Relaxed point defects in Cs2Ca2SbBi (P21/m)

Each is one defect in a periodic cell, named by the atoms that it adds and removes. Nearby atoms may have rearranged, and its site needn't be the most stable one. Unless it was free, the lattice is the bulk crystal's, which may come from another functional.

Ca in place of one Bi atom (Bi7Ca17Cs16Sb8, charge +3), relaxed in r2SCAN+rVV10:
48
Lattice="9.6851 0 8.8547 9.8273 0 -8.921 0.0711 11.0601 -8.8879" pbc="T T T"
Bi 11.615 9.634 -14.336
Ca 8.429 9.664 -13.987
Ca 11.286 6.966 -12.571
Bi 8.042 7.017 -12.129
Cs 14.85 9.62 -12.011
Cs 4.976 9.686 -11.943
Cs 9.839 4.04 -10.327
Cs 9.833 9.642 -10.168
Sb 12.98 6.85 -9.882
Ca 6.357 6.958 -9.394
Ca 13.382 9.627 -8.332
Ca 13.28 4.12 -8.248
Ca 3.529 9.691 -8.223
Sb 6.772 4.15 -7.891
Sb 16.519 9.656 -7.935
Cs 9.915 6.781 -7.674
Sb 6.718 9.899 -7.622
Cs 9.748 1.37 -7.491
Cs 4.827 6.883 -5.777
Cs 14.612 6.932 -5.77
Cs 13.962 1.374 -5.743
Bi 11.606 9.652 -5.503
Bi 11.544 4.166 -5.446
Ca 8.531 9.104 -5.223
Ca 8.359 4.129 -5.092
Ca 11.059 1.364 -3.684
Ca 11.221 6.848 -3.676
Bi 7.916 1.368 -3.342
Bi 7.973 6.781 -3.235
Cs 4.899 4.136 -3.081
Cs 14.735 4.177 -3.131
Cs 9.722 9.782 -1.446
Cs 9.774 4.141 -1.269
Sb 12.971 1.363 -1.142
Sb 2.998 1.376 -0.988
Sb 12.936 6.95 -0.984
Ca 6.166 1.386 -0.649
Ca 15.962 1.378 -0.508
Ca 6.264 6.836 -0.501
Ca 13.32 4.162 0.555
Cs 10.184 1.374 1.091
Cs 9.849 7.025 1.177
Sb 6.641 3.921 1.272
Ca 7.458 1.378 3.038
Cs 14.609 1.364 3.094
Bi 11.527 4.144 3.368
Ca 8.462 4.69 3.682
Ca 11.165 1.372 5.032

Ca in place of one Bi atom (Bi7Ca17Cs16Sb8, charge +5), relaxed in r2SCAN+rVV10:
48
Lattice="9.6851 0 8.8547 9.8273 0 -8.921 0.0711 11.0601 -8.8879" pbc="T T T"
Bi 11.636 9.63 -14.308
Ca 8.444 9.659 -13.953
Ca 11.245 6.99 -12.519
Bi 8.005 7.027 -12.078
Cs 14.833 9.55 -11.976
Cs 4.964 9.644 -11.947
Cs 9.827 4.035 -10.359
Cs 9.812 9.631 -10.171
Sb 12.975 6.832 -9.843
Ca 6.339 6.983 -9.352
Ca 13.373 9.63 -8.349
Ca 13.246 4.088 -8.205
Ca 3.492 9.712 -8.194
Sb 6.763 4.188 -7.852
Sb 16.505 9.612 -7.869
Cs 9.946 6.726 -7.727
Sb 6.686 9.913 -7.662
Cs 9.79 1.358 -7.446
Cs 4.715 6.85 -5.768
Cs 14.504 6.955 -5.772
Cs 14.124 1.38 -5.608
Bi 11.381 9.757 -5.491
Bi 11.557 4.173 -5.414
Ca 8.411 8.809 -5.394
Ca 8.366 4.128 -5.071
Ca 11.075 1.365 -3.706
Ca 11.169 6.836 -3.64
Bi 7.937 1.368 -3.327
Bi 7.923 6.765 -3.178
Cs 4.892 4.182 -3.054
Cs 14.763 4.239 -3.093
Cs 9.707 9.801 -1.491
Cs 9.764 4.173 -1.299
Sb 13.099 1.368 -1.243
Sb 2.985 1.373 -0.953
Sb 12.917 6.963 -0.985
Ca 6.13 1.381 -0.715
Ca 6.253 6.826 -0.447
Ca 15.921 1.365 -0.205
Ca 13.319 4.17 0.52
Cs 10.373 1.392 0.889
Cs 9.885 7.086 1.133
Sb 6.615 3.864 1.275
Ca 7.751 1.342 2.668
Cs 14.671 1.378 3.18
Bi 11.365 4.076 3.384
Ca 8.386 4.962 3.508
Ca 11.48 1.387 5.061

Ca in place of one Bi atom (Bi7Ca17Cs16Sb8, charge -1, atomic moments summing to 0.5 μB), loosely relaxed in r2SCAN+rVV10:
48
Lattice="9.6851 0 8.8547 9.8273 0 -8.921 0.0711 11.0601 -8.8879" pbc="T T T"
Bi 11.715 9.721 -14.422
Ca 8.496 9.687 -14.04
Ca 11.273 6.972 -12.683
Bi 8.074 6.977 -12.293
Cs 5.054 9.621 -12.014
Cs 14.703 9.691 -11.901
Cs 9.817 4.034 -10.389
Cs 9.871 9.703 -10.19
Sb 12.907 6.882 -9.95
Ca 6.314 6.892 -9.535
Ca 13.337 4.12 -8.37
Ca 13.297 9.619 -8.259
Ca 3.578 9.694 -8.332
Sb 6.726 9.661 -8.018
Sb 6.695 4.217 -7.798
Sb 16.44 9.609 -7.842
Cs 9.773 1.379 -7.659
Cs 9.842 6.798 -7.697
Cs 14.661 6.8 -5.816
Cs 4.905 7.009 -5.769
Bi 11.635 4.104 -5.543
Bi 11.644 9.562 -5.519
Ca 8.42 9.421 -5.335
Ca 8.428 4.122 -5.146
Ca 11.207 1.38 -3.761
Ca 11.202 6.852 -3.779
Bi 7.999 1.372 -3.45
Bi 8.005 6.827 -3.392
Cs 4.982 4.192 -3.132
Cs 14.593 4.142 -3.046
Cs 9.722 9.821 -1.532
Cs 9.805 4.101 -1.289
Sb 3.145 1.377 -1.081
Sb 12.849 6.932 -1.044
Sb 12.714 1.377 -0.902
Ca 6.271 1.377 -0.703
Ca 6.237 6.924 -0.649
Ca 15.819 1.386 -0.339
Ca 13.235 4.197 0.627
Sb 6.652 4.157 0.862
Cs 9.767 7.043 1.163
Cs 9.641 1.373 1.331
Cs 4.848 1.37 3.005
Cs 14.557 1.376 3.141
Bi 11.569 4.261 3.352
Ca 8.349 4.406 3.536
Ca 11.293 1.386 4.959
Ca 7.816 1.395 5.534

Ca in place of one Bi atom (Bi7Ca17Cs16Sb8, charge -3, atomic moments summing to 0.4 μB), relaxed in r2SCAN+rVV10:
48
Lattice="9.6851 0 8.8547 9.8273 0 -8.921 0.0711 11.0601 -8.8879" pbc="T T T"
Bi 11.723 9.721 -14.422
Ca 8.505 9.701 -14.048
Ca 11.265 6.958 -12.691
Bi 8.08 7.018 -12.304
Cs 5.036 9.618 -12.029
Cs 14.626 9.692 -11.875
Cs 9.836 4.095 -10.327
Cs 9.891 9.713 -10.197
Sb 12.907 6.865 -9.962
Ca 6.304 6.88 -9.572
Ca 13.339 4.093 -8.378
Ca 13.311 9.597 -8.266
Ca 3.592 9.718 -8.324
Sb 6.735 9.63 -8.079
Sb 6.679 4.218 -7.79
Sb 16.439 9.597 -7.836
Cs 9.785 1.385 -7.683
Cs 9.812 6.805 -7.689
Cs 14.721 6.73 -5.811
Cs 4.953 7.055 -5.772
Bi 11.634 4.106 -5.543
Bi 11.687 9.533 -5.538
Ca 8.426 9.465 -5.315
Ca 8.43 4.111 -5.153
Ca 11.237 1.378 -3.764
Ca 11.201 6.859 -3.779
Bi 8 1.372 -3.465
Bi 8.008 6.794 -3.406
Cs 4.959 4.181 -3.16
Cs 14.502 4.102 -2.998
Cs 9.746 9.719 -1.426
Cs 9.804 4.103 -1.281
Sb 3.155 1.368 -1.106
Sb 12.831 6.945 -1.024
Sb 12.68 1.374 -0.857
Ca 6.271 1.372 -0.71
Ca 6.227 6.92 -0.682
Ca 15.798 1.385 -0.38
Ca 13.228 4.2 0.641
Sb 6.651 4.17 0.789
Cs 9.722 6.977 1.227
Cs 9.634 1.354 1.302
Cs 5.013 1.377 3.035
Cs 14.489 1.351 3.133
Bi 11.58 4.263 3.352
Ca 8.321 4.332 3.567
Ca 11.054 1.356 5.009
Ca 7.665 1.368 5.463

Ca in place of one Bi atom (Bi7Ca17Cs16Sb8, charge +2, atomic moments summing to 0.3 μB), loosely relaxed in r2SCAN+rVV10:
48
Lattice="9.6851 0 8.8547 9.8273 0 -8.921 0.0711 11.0601 -8.8879" pbc="T T T"
Bi 11.623 9.644 -14.326
Ca 8.436 9.68 -13.987
Ca 11.278 6.959 -12.588
Bi 8.05 7.068 -12.104
Cs 14.904 9.648 -12.029
Cs 4.993 9.687 -11.935
Cs 9.808 4.034 -10.357
Cs 9.862 9.649 -10.164
Sb 12.996 6.854 -9.922
Ca 6.35 6.988 -9.37
Ca 13.294 4.129 -8.29
Ca 13.415 9.617 -8.347
Ca 3.529 9.692 -8.223
Sb 16.547 9.663 -7.958
Sb 6.757 4.155 -7.878
Cs 9.916 6.778 -7.692
Sb 6.705 9.904 -7.604
Cs 9.735 1.367 -7.521
Cs 13.95 1.398 -5.804
Cs 14.662 6.905 -5.781
Cs 4.841 6.894 -5.745
Bi 11.536 4.166 -5.472
Bi 11.733 9.575 -5.54
Ca 8.629 9.163 -5.248
Ca 8.359 4.129 -5.09
Ca 11.071 1.371 -3.681
Ca 11.237 6.842 -3.687
Bi 7.923 1.371 -3.344
Bi 7.996 6.783 -3.263
Cs 4.892 4.106 -3.107
Cs 14.707 4.197 -3.103
Cs 9.712 9.766 -1.47
Cs 9.765 4.127 -1.241
Sb 12.946 1.37 -1.112
Sb 2.991 1.368 -1.011
Sb 12.918 6.955 -0.966
Ca 6.176 1.378 -0.625
Ca 15.975 1.403 -0.576
Ca 6.281 6.822 -0.529
Ca 13.302 4.164 0.589
Cs 10.089 1.347 1.173
Sb 6.641 3.927 1.228
Cs 9.829 7.024 1.196
Cs 14.592 1.347 3.074
Ca 7.412 1.399 3.292
Bi 11.501 4.132 3.38
Ca 8.399 4.689 3.712
Ca 11.055 1.294 5.002

Ca in place of one Bi atom (Bi7Ca17Cs16Sb8, charge +4, atomic moments summing to 0.2 μB), relaxed in r2SCAN+rVV10:
48
Lattice="9.6851 0 8.8547 9.8273 0 -8.921 0.0711 11.0601 -8.8879" pbc="T T T"
Bi 11.635 9.642 -14.314
Ca 8.44 9.667 -13.968
Ca 11.264 6.976 -12.55
Bi 8.021 7.026 -12.103
Cs 14.858 9.59 -11.983
Cs 4.96 9.665 -11.953
Cs 9.814 4.032 -10.345
Cs 9.832 9.63 -10.173
Sb 12.976 6.835 -9.867
Ca 6.346 6.979 -9.366
Ca 13.379 9.625 -8.341
Ca 13.262 4.091 -8.231
Ca 3.505 9.717 -8.207
Sb 6.766 4.171 -7.864
Sb 16.512 9.636 -7.897
Cs 9.933 6.749 -7.701
Sb 6.707 9.91 -7.651
Cs 9.78 1.363 -7.46
Cs 4.758 6.874 -5.77
Cs 14.553 6.94 -5.774
Cs 14.083 1.377 -5.609
Bi 11.494 9.704 -5.506
Bi 11.563 4.164 -5.425
Ca 8.463 8.957 -5.306
Ca 8.368 4.126 -5.079
Ca 11.071 1.368 -3.692
Ca 11.199 6.842 -3.66
Bi 7.932 1.368 -3.333
Bi 7.948 6.769 -3.207
Cs 4.889 4.155 -3.082
Cs 14.757 4.21 -3.096
Cs 9.693 9.798 -1.476
Cs 9.778 4.166 -1.284
Sb 13.032 1.366 -1.187
Sb 2.987 1.375 -0.988
Sb 12.924 6.967 -0.979
Ca 6.143 1.384 -0.696
Ca 6.257 6.823 -0.47
Ca 15.939 1.375 -0.345
Ca 13.318 4.17 0.542
Cs 10.279 1.368 0.958
Cs 9.856 7.059 1.171
Sb 6.63 3.893 1.258
Ca 7.65 1.36 2.812
Cs 14.627 1.369 3.137
Bi 11.437 4.103 3.363
Ca 8.409 4.814 3.605
Ca 11.297 1.379 5.047

Ca in place of one Bi atom (Bi7Ca17Cs16Sb8, charge -2, atomic moments summing to 0.2 μB), loosely relaxed in r2SCAN+rVV10:
48
Lattice="9.6851 0 8.8547 9.8273 0 -8.921 0.0711 11.0601 -8.8879" pbc="T T T"
Bi 11.727 9.732 -14.408
Ca 8.504 9.691 -14.041
Ca 11.286 6.985 -12.684
Bi 8.09 6.997 -12.29
Cs 5.048 9.621 -12.016
Cs 14.737 9.716 -11.884
Cs 9.809 4.051 -10.393
Cs 9.877 9.703 -10.174
Sb 12.909 6.875 -9.945
Ca 6.306 6.884 -9.556
Ca 13.351 4.113 -8.37
Ca 13.295 9.607 -8.25
Ca 3.552 9.696 -8.349
Sb 6.71 9.641 -8.063
Sb 6.696 4.214 -7.801
Sb 16.431 9.606 -7.832
Cs 9.781 1.365 -7.671
Cs 9.829 6.814 -7.673
Cs 14.687 6.784 -5.81
Cs 4.929 7.028 -5.767
Bi 11.636 4.1 -5.549
Bi 11.64 9.561 -5.521
Ca 8.38 9.442 -5.3
Ca 8.431 4.105 -5.153
Ca 11.218 1.382 -3.754
Ca 11.199 6.854 -3.783
Bi 8.002 1.366 -3.455
Bi 8.006 6.783 -3.398
Cs 4.983 4.184 -3.144
Cs 14.576 4.118 -3.015
Cs 9.759 9.791 -1.504
Cs 9.806 4.101 -1.283
Sb 3.145 1.391 -1.092
Sb 12.848 6.922 -1.062
Sb 12.694 1.375 -0.867
Ca 6.268 1.371 -0.708
Ca 6.244 6.926 -0.664
Ca 15.816 1.385 -0.359
Ca 13.239 4.208 0.628
Sb 6.665 4.162 0.845
Cs 9.773 7.055 1.159
Cs 9.604 1.374 1.416
Cs 4.87 1.37 2.974
Cs 14.544 1.371 3.127
Bi 11.603 4.306 3.348
Ca 8.358 4.385 3.565
Ca 11.261 1.421 4.955
Ca 7.755 1.382 5.464

Bi in place of one Ca atom (Bi17Ca31Cs32Sb16, charge +2, atomic moments summing to 0.5 μB), relaxed in r2SCAN+rVV10:
96
Lattice="9.6851 -11.0601 8.8547 9.6851 11.0601 8.8547 -9.8273 -11.0601 8.921" pbc="T T T"
Bi 1.747 -1.34 3.409
Bi 1.358 1.382 5.074
Ca 1.331 -4.211 5.178
Bi -1.871 -4.15 5.47
Cs -4.896 -6.91 5.8
Cs 4.852 -6.916 5.777
Cs 4.857 -1.378 5.78
Cs 4.859 4.144 5.781
Cs -0.064 -6.931 7.58
Cs -0.025 -1.381 7.561
Sb 2.964 1.382 7.8
Sb -6.744 -9.678 7.902
Sb 3.008 -9.677 7.867
Sb 3.004 -4.147 7.861
Ca 6.156 -9.675 8.216
Ca 6.158 -4.151 8.22
Ca 6.212 1.381 8.197
Ca 6.158 6.92 8.22
Ca -3.576 -9.677 8.264
Ca -3.579 -4.154 8.28
Ca 3.419 -6.912 9.486
Ca 3.414 -1.435 9.496
Sb 6.561 -1.364 9.835
Sb 6.56 4.129 9.833
Sb -3.175 -6.919 9.903
Sb 6.581 -6.912 9.857
Cs 9.605 -9.676 10.131
Cs 9.677 1.383 10.145
Cs -0.11 -9.677 10.215
Cs -0.116 -4.146 10.193
Cs 9.616 -4.135 10.153
Cs 9.612 6.901 10.153
Cs 4.735 -9.678 11.941
Cs 4.732 -4.145 11.937
Cs -5.028 -9.678 11.995
Cs 4.76 1.382 11.966
Bi 11.456 -1.401 12.235
Bi 11.454 4.164 12.234
Bi 1.715 -12.447 12.283
Bi 11.433 -6.956 12.266
Bi 1.715 -6.909 12.283
Bi 1.706 -1.375 12.265
Ca 8.197 -12.508 12.57
Ca -1.498 -12.441 12.636
Ca -1.498 -6.91 12.637
Ca 8.198 -6.843 12.57
Ca 8.239 -1.368 12.595
Ca 8.236 4.134 12.595
Ca 1.274 -15.217 14.01
Ca 1.281 -9.679 13.998
Ca 1.274 -4.14 14.01
Ca 11.018 -4.084 14.034
Ca 1.276 1.382 14.004
Ca 11.035 1.381 13.973
Bi 7.918 -9.676 14.258
Bi 7.816 -4.143 14.326
Bi 7.821 1.383 14.329
Bi -1.939 -15.204 14.367
Bi -1.936 -9.677 14.356
Bi -1.938 -4.148 14.368
Cs 14.538 -1.376 14.632
Cs 4.778 -12.474 14.684
Cs 4.778 -6.881 14.685
Cs 4.79 -1.384 14.655
Cs -0.125 -17.979 16.43
Cs -0.101 -12.433 16.436
Cs -0.101 -6.922 16.435
Cs 9.66 -6.916 16.416
Cs -0.125 -1.377 16.429
Cs 9.621 -1.364 16.435
Sb 2.996 -9.679 16.718
Sb 12.689 -4.147 16.719
Sb 2.936 -15.228 16.785
Sb 2.937 -4.128 16.785
Ca 6.105 -4.139 17.134
Ca 6.108 -9.678 17.193
Ca 3.402 -18.009 18.327
Ca 13.099 -6.86 18.35
Ca 13.104 -1.38 18.341
Ca 3.404 -1.347 18.326
Ca 3.365 -12.445 18.379
Ca 3.366 -6.913 18.379
Sb 6.522 -12.441 18.738
Sb 6.522 -6.914 18.736
Sb 16.265 -1.38 18.711
Sb 6.511 -1.375 18.757
Cs 9.568 -4.146 19.047
Cs 9.555 -9.677 19.084
Cs 4.686 -15.202 20.839
Cs 4.664 -9.678 20.848
Cs 4.684 -4.155 20.838
Cs 14.416 -4.15 20.79
Bi 11.391 -6.92 21.119
Ca 8.176 -12.443 21.493
Ca 8.175 -6.908 21.492
Bi 7.747 -9.676 23.213

Ca in place of one Cs atom (Bi16Ca33Cs31Sb16, charge +1), relaxed in r2SCAN+rVV10:
96
Lattice="9.6851 -11.0601 8.8547 9.6851 11.0601 8.8547 -9.8273 -11.0601 8.921" pbc="T T T"
Bi 1.83 -1.367 3.403
Ca 1.368 -4.156 5.14
Ca 1.462 1.381 5.106
Bi -1.85 -4.157 5.516
Cs -4.92 -6.894 5.771
Cs 4.871 -6.92 5.778
Cs 4.847 -1.375 5.786
Cs 4.846 4.146 5.787
Cs -0.031 -6.929 7.574
Cs -0.034 -1.37 7.571
Sb -6.738 -9.678 7.879
Sb 3.03 -9.678 7.864
Sb 3.026 -4.167 7.882
Sb 3.013 1.382 7.91
Ca -3.595 -9.676 8.078
Ca 6.179 -4.157 8.241
Ca 6.14 1.384 8.219
Ca 6.177 6.924 8.241
Ca 6.18 -9.677 8.251
Ca -3.592 -4.198 8.297
Ca 3.456 -6.927 9.507
Ca 3.443 -1.392 9.495
Sb 6.606 -1.378 9.839
Sb 6.605 4.144 9.84
Sb 6.605 -6.917 9.888
Sb -3.214 -12.264 9.979
Sb -3.214 -7.09 9.98
Cs -0.065 -9.679 10.196
Cs 9.666 -9.679 10.191
Cs -0.096 -4.151 10.181
Cs 9.664 -4.162 10.163
Cs 9.657 1.38 10.182
Cs 9.662 6.924 10.163
Ca -4.217 -9.676 11.63
Cs 4.763 -4.16 11.94
Cs 4.746 1.38 11.922
Cs 4.766 -9.679 11.988
Bi 11.478 -1.393 12.239
Bi 11.476 4.157 12.24
Bi 1.713 -12.447 12.301
Bi 1.716 -6.907 12.301
Bi 11.518 -6.931 12.257
Bi 1.7 -1.386 12.266
Ca 8.277 -12.43 12.632
Ca 8.279 -6.924 12.63
Ca 8.266 -1.4 12.59
Ca 8.264 4.166 12.59
Ca -1.475 -12.512 12.655
Ca -1.471 -6.841 12.655
Ca 1.292 -15.229 14.023
Ca 1.262 -9.676 13.978
Ca 1.293 -4.127 14.024
Ca 11.055 -4.142 13.994
Ca 1.268 1.383 13.984
Ca 11.069 1.382 13.959
Bi -2.098 -9.676 14.171
Bi 7.852 1.383 14.269
Bi -1.926 -15.221 14.375
Bi 7.879 -9.676 14.352
Bi -1.926 -4.133 14.375
Bi 7.836 -4.136 14.372
Cs 4.766 -1.396 14.626
Cs 14.555 -1.371 14.633
Cs 4.796 -12.457 14.683
Cs 4.798 -6.893 14.683
Cs -0.119 -12.419 16.437
Cs -0.12 -6.932 16.438
Cs 9.651 -6.921 16.426
Cs 9.653 -1.363 16.428
Cs -0.128 -17.985 16.451
Cs -0.129 -1.366 16.451
Sb 2.927 -9.678 16.725
Sb 12.709 -4.128 16.737
Sb 2.962 -15.247 16.773
Sb 2.961 -4.108 16.774
Ca 6.1 -9.677 17.106
Ca 6.092 -4.098 17.152
Ca 13.126 -6.904 18.348
Ca 3.328 -18.036 18.402
Ca 3.363 -12.454 18.366
Ca 3.36 -6.903 18.367
Ca 13.138 -1.37 18.363
Ca 3.327 -1.32 18.403
Sb 6.512 -12.469 18.727
Sb 6.51 -6.885 18.727
Sb 16.287 -1.378 18.745
Cs 9.558 -9.679 19.043
Cs 9.589 -4.147 19.035
Cs 4.667 -15.225 20.84
Cs 4.684 -9.681 20.818
Cs 4.667 -4.132 20.842
Cs 14.445 -4.139 20.794
Bi 11.384 -6.908 21.12
Ca 8.171 -12.44 21.477
Ca 8.17 -6.91 21.477
Bi 7.741 -9.676 23.209

Bi in place of one Ca atom (Bi17Ca31Cs32Sb16, charge +1), relaxed in r2SCAN+rVV10:
96
Lattice="9.6851 -11.0601 8.8547 9.6851 11.0601 8.8547 -9.8273 -11.0601 8.921" pbc="T T T"
Bi 1.753 -1.38 3.394
Bi 1.365 1.382 5.102
Ca 1.343 -4.192 5.163
Bi -1.862 -4.144 5.483
Cs -4.899 -6.908 5.813
Cs 4.859 -6.918 5.785
Cs 4.847 -1.365 5.784
Cs 4.849 4.129 5.785
Cs -0.052 -6.922 7.582
Cs -0.006 -1.358 7.552
Sb -6.74 -9.678 7.907
Sb 3.016 -9.676 7.874
Sb 3.017 -4.142 7.87
Sb 3.007 1.383 7.884
Ca 6.167 -9.676 8.227
Ca 6.169 -4.147 8.233
Ca 6.203 1.382 8.232
Ca 6.168 6.915 8.234
Ca -3.58 -9.677 8.282
Ca -3.581 -4.152 8.279
Ca 3.429 -6.908 9.491
Ca 3.434 -1.41 9.512
Sb -3.172 -6.914 9.905
Sb 6.585 -6.913 9.862
Sb 6.582 -1.378 9.858
Sb 6.582 4.143 9.858
Cs 9.622 6.903 10.146
Cs -0.116 -9.679 10.203
Cs 9.622 -9.679 10.155
Cs -0.115 -4.151 10.199
Cs 9.621 -4.14 10.152
Cs 9.66 1.382 10.151
Cs 4.734 -9.676 11.931
Cs 4.74 -4.141 11.943
Cs -5.039 -9.677 11.992
Cs 4.757 1.386 11.966
Bi 11.466 -1.391 12.24
Bi 11.466 4.153 12.24
Bi 1.711 -12.448 12.281
Bi 1.712 -6.91 12.281
Bi 11.439 -6.918 12.252
Bi 1.712 -1.38 12.284
Ca 8.225 -12.485 12.58
Ca -1.502 -12.44 12.642
Ca -1.501 -6.909 12.642
Ca 8.226 -6.869 12.581
Ca 8.25 -1.372 12.608
Ca 8.249 4.142 12.608
Ca 1.279 -15.212 14.015
Ca 1.285 -9.68 14.002
Ca 1.279 -4.146 14.015
Ca 11.027 -4.105 14.02
Ca 1.279 1.381 14.014
Ca 11.04 1.381 13.981
Bi 7.875 -9.676 14.271
Bi 7.822 -4.149 14.337
Bi 7.828 1.384 14.345
Bi -1.933 -15.201 14.375
Bi -1.93 -9.675 14.37
Bi -1.932 -4.15 14.375
Cs 14.544 -1.377 14.641
Cs 4.779 -12.473 14.672
Cs 4.78 -6.885 14.672
Cs 4.787 -1.387 14.667
Cs -0.12 -17.969 16.444
Cs -0.108 -12.44 16.444
Cs -0.107 -6.914 16.442
Cs 9.677 -6.936 16.409
Cs -0.12 -1.383 16.445
Cs 9.632 -1.371 16.438
Sb 2.988 -9.678 16.73
Sb 12.702 -4.148 16.725
Sb 2.943 -15.219 16.774
Sb 2.943 -4.136 16.773
Ca 6.104 -4.143 17.133
Ca 6.122 -9.679 17.174
Ca 3.389 -17.992 18.349
Ca 3.39 -1.363 18.349
Ca 13.114 -1.383 18.346
Ca 3.37 -12.444 18.377
Ca 3.371 -6.913 18.377
Ca 13.117 -6.881 18.366
Sb 6.525 -12.445 18.745
Sb 6.526 -6.911 18.744
Sb 16.27 -1.38 18.716
Sb 6.514 -1.382 18.759
Cs 9.57 -9.676 19.073
Cs 9.57 -4.144 19.054
Cs 4.696 -15.202 20.841
Cs 4.683 -9.677 20.841
Cs 4.696 -4.15 20.84
Cs 14.425 -4.152 20.796
Bi 11.397 -6.916 21.139
Ca 8.184 -12.445 21.497
Ca 8.184 -6.904 21.497
Bi 7.75 -9.676 23.215

Sb in place of one Ca atom (Bi16Ca31Cs32Sb17, charge +3), relaxed in r2SCAN+rVV10:
96
Lattice="9.6851 -11.0601 8.8547 9.6851 11.0601 8.8547 -9.8273 -11.0601 8.921" pbc="T T T"
Bi 1.735 -1.229 3.503
Sb 1.336 1.376 5.081
Ca 1.317 -4.239 5.224
Bi -1.882 -4.166 5.47
Cs -4.907 -6.917 5.806
Cs 4.848 -6.926 5.787
Cs 4.892 -1.411 5.781
Cs 4.891 4.169 5.776
Cs -0.079 -6.954 7.603
Cs -0.037 -1.403 7.572
Sb 2.899 1.378 7.64
Sb -6.752 -9.681 7.907
Sb 2.996 -9.686 7.879
Sb 2.997 -4.157 7.877
Ca 6.143 -9.686 8.218
Ca 6.15 -4.162 8.224
Ca 6.214 1.376 8.154
Ca 6.151 6.918 8.22
Ca -3.575 -9.683 8.276
Ca -3.583 -4.171 8.297
Ca 3.409 -6.927 9.5
Ca 3.388 -1.451 9.481
Sb 6.529 -1.346 9.814
Sb 6.529 4.101 9.812
Sb -3.186 -6.929 9.926
Sb 6.574 -6.918 9.866
Cs 9.576 -9.683 10.123
Cs 9.675 1.378 10.141
Cs -0.109 -9.684 10.237
Cs -0.122 -4.156 10.208
Cs 9.596 -4.147 10.158
Cs 9.596 6.904 10.172
Cs 4.714 -4.143 11.931
Cs -5.009 -9.683 12.035
Cs 4.74 -9.685 11.965
Cs 4.763 1.378 11.985
Bi 11.437 -1.423 12.236
Bi 11.437 4.172 12.241
Bi 1.724 -12.462 12.305
Bi 1.72 -6.909 12.303
Bi 1.703 -1.372 12.252
Bi 11.42 -7.072 12.351
Ca -1.49 -12.453 12.645
Ca 8.165 -12.536 12.58
Ca -1.49 -6.914 12.644
Ca 8.164 -6.834 12.573
Ca 8.218 -1.368 12.589
Ca 8.216 4.116 12.594
Ca 1.27 -15.234 14.019
Ca 1.291 -9.685 14.004
Ca 1.268 -4.133 14.022
Ca 1.27 1.377 14.002
Ca 11.029 1.374 13.981
Ca 11.004 -4.083 14.068
Bi 8.009 -9.686 14.263
Bi 7.802 -4.146 14.321
Bi 7.811 1.374 14.33
Bi -1.94 -15.213 14.376
Bi -1.922 -9.683 14.356
Bi -1.942 -4.151 14.37
Cs 14.527 -1.378 14.635
Cs 4.769 -12.499 14.705
Cs 4.763 -6.866 14.703
Cs 4.776 -1.388 14.663
Cs -0.137 -17.993 16.425
Cs -0.1 -12.435 16.437
Cs -0.102 -6.925 16.438
Cs 9.648 -6.903 16.423
Cs -0.138 -1.373 16.426
Cs 9.608 -1.363 16.444
Sb 3.015 -9.684 16.716
Sb 12.682 -4.15 16.723
Sb 2.921 -15.256 16.82
Sb 2.916 -4.108 16.824
Ca 6.109 -9.683 17.224
Ca 6.097 -4.134 17.15
Ca 3.408 -18.044 18.342
Ca 13.071 -6.85 18.332
Ca 3.404 -1.319 18.343
Ca 3.359 -12.451 18.386
Ca 3.357 -6.913 18.386
Ca 13.094 -1.385 18.352
Sb 6.517 -12.449 18.735
Sb 6.516 -6.914 18.735
Sb 16.259 -1.39 18.725
Sb 6.499 -1.377 18.779
Cs 9.545 -9.682 19.086
Cs 9.563 -4.149 19.053
Cs 4.685 -15.199 20.841
Cs 4.685 -4.165 20.845
Cs 14.403 -4.166 20.786
Cs 4.653 -9.682 20.857
Bi 11.388 -6.932 21.105
Ca 8.169 -12.447 21.493
Ca 8.169 -6.913 21.492
Bi 7.74 -9.682 23.215
